Relaxed crystal structures

BiCuS (Pnma), relaxed in r2SCAN:
{"group": "Pnma", "cell": {"a": 12.055, "b": 4.061, "c": 5.856}, "sites": [["Cu", "4c", 0.2128, 0.25, 0.0073], ["Bi", "4c", 0.0172, 0.25, 0.3115], ["S", "4c", 0.3104, 0.25, 0.337]]}

CuAsS (Pnma), relaxed in PBEsol:
{"group": "Pnma", "cell": {"a": 11.252, "b": 3.754, "c": 5.359}, "sites": [["Cu", "4c", 0.1754, 0.25, 0.0637], ["As", "4c", 0.0146, 0.25, 0.3478], ["S", "4c", 0.3304, 0.25, 0.3296]]}
